Relaxed crystal structures

BiSbTe2 (P3m1), relaxed in r2SCAN+rVV10:
{"group": "P3m1", "cell": {"a": 4.308, "c": 25.653}, "sites": [["Bi", "1a", 0, 0, 0], ["Bi", "1a", 0, 0, 0.2541], ["Bi", "1b", "1/3", "2/3", 0.5958], ["Sb", "1a", 0, 0, 0.4152], ["Sb", "1a", 0, 0, 0.8389], ["Sb", "1c", "2/3", "1/3", 0.6594], ["Te", "1b", "1/3", "2/3", 0.0686], ["Te", "1b", "1/3", "2/3", 0.3376], ["Te", "1b", "1/3", "2/3", 0.7734], ["Te", "1c", "2/3", "1/3", 0.1858], ["Te", "1c", "2/3", "1/3", 0.4812], ["Te", "1c", "2/3", "1/3", 0.9179]]}

Ag3BiTe3 (R-3), relaxed in r2SCAN+rVV10:
{"group": "R-3", "cell": {"a": 7.717, "c": 22.679}, "sites": [["Ag", "18f", 0.0085, 0.3693, 0.3658], ["Bi", "6c", 0, 0, 0.1681], ["Te", "18f", 0.0005, 0.685, 0.4256]]}
